Relaxed surfaces of Ti3Ni4P4 (Pm)

Miller indices refer to the conventional cell with roughly a = 6.0 Å, b = 3.6 Å, c = 6.8 Å, beta = 90.0°. A slab's termination, or an adsorbate's site, needn't be the most stable one. Unless it was free, the lattice is the bulk crystal's, which may come from another functional.

A (100) slab (8 Ni, 8 P and 6 Ti atoms), relaxed in r2SCAN with the first 8 atoms held:
22
Lattice="3.5417 0 0 0 6.7852 0 0 0 25.6686" pbc="T T F"
Ni 0 1.598 10.991
P 1.771 0.395 11.635
P 0 3.693 11.794
Ni 1.771 4.962 12.33
Ti 0 0.031 13.339
Ni 0 4.166 14.022
P 1.771 5.44 14.592
P 0 2.04 14.668
Ti 0 6.721 7.534
Ni 0 4.14 8.262
P 1.771 5.407 8.474
P 0 2.016 8.669
Ni 1.771 0.801 9.339
Ti 1.771 3.35 10.053
Ti 0 5.791 10.358
Ni 1.771 0.805 15.344
Ti 1.771 3.344 16.041
Ti 0 5.837 16.393
Ni 0 1.602 17.016
P 1.771 0.422 17.622
P 0 3.735 17.759
Ni 1.771 5.026 18.069

A (100) slab (16 Ni, 16 P and 12 Ti atoms), relaxed in r2SCAN with the first 16 atoms held:
44
Lattice="6.7852 0 0 0 7.0834 0 0 0 26.6778" pbc="T T F"
P 0.395 1.771 11.635
P 0.395 5.313 11.635
P 3.693 0 11.794
P 3.693 3.542 11.794
Ni 4.962 1.771 12.33
Ni 4.962 5.313 12.33
Ti 0.031 0 13.339
Ti 0.031 3.542 13.339
Ni 4.166 0 14.022
Ni 4.166 3.542 14.022
P 5.44 1.771 14.592
P 5.44 5.313 14.592
P 2.04 0 14.668
P 2.04 3.542 14.668
Ni 0.798 1.771 15.348
Ni 0.798 5.313 15.348
Ti 6.654 0 7.602
Ni 4.138 0 8.306
Ni 4.126 3.542 8.321
P 5.412 1.809 8.537
P 5.412 5.274 8.537
P 2 0 8.63
P 1.977 3.542 8.716
Ni 0.775 1.783 9.323
Ni 0.775 5.3 9.323
Ti 3.307 1.766 10.04
Ti 3.307 5.317 10.04
Ti 5.794 0 10.367
Ti 5.795 3.542 10.357
Ni 1.592 0 10.996
Ni 1.59 3.542 10.991
Ti 3.341 1.798 16.013
Ti 3.341 5.286 16.013
Ti 5.869 3.542 16.312
Ti 5.856 0 16.383
Ni 1.592 0 16.995
Ni 1.614 3.542 17.006
P 3.707 0 17.746
P 0.445 1.744 17.727
P 0.445 5.339 17.727
P 3.762 3.542 17.848
Ni 4.983 1.73 18.035
Ni 4.983 5.354 18.035
Ti 6.288 3.542 18.981

A (001) slab (8 Ni, 8 P and 6 Ti atoms), relaxed in r2SCAN with the first 9 atoms held:
22
Lattice="3.5417 0 0 0 5.9889 0 0 0 26.9596" pbc="T T F"
Ni 1.771 4.967 11.207
Ni 0 0.668 12.007
P 0 4.427 12.474
Ti 1.771 2.674 12.824
P 0 1.308 14.135
Ni 0 3.618 14.567
Ni 1.771 1.984 15.379
P 1.771 4.26 15.771
Ti 0 5.962 16.14
P 0 1.504 7.36
Ni 0 3.589 7.994
Ni 1.771 1.986 8.597
P 1.771 4.328 8.963
Ti 0 0.053 9.289
Ti 0 3.003 10.403
P 1.771 1.244 10.733
Ti 0 2.997 17.195
P 1.771 1.217 17.524
Ni 1.771 4.948 17.987
Ni 0 0.658 18.75
P 0 4.427 19.339
Ti 1.771 2.676 19.547
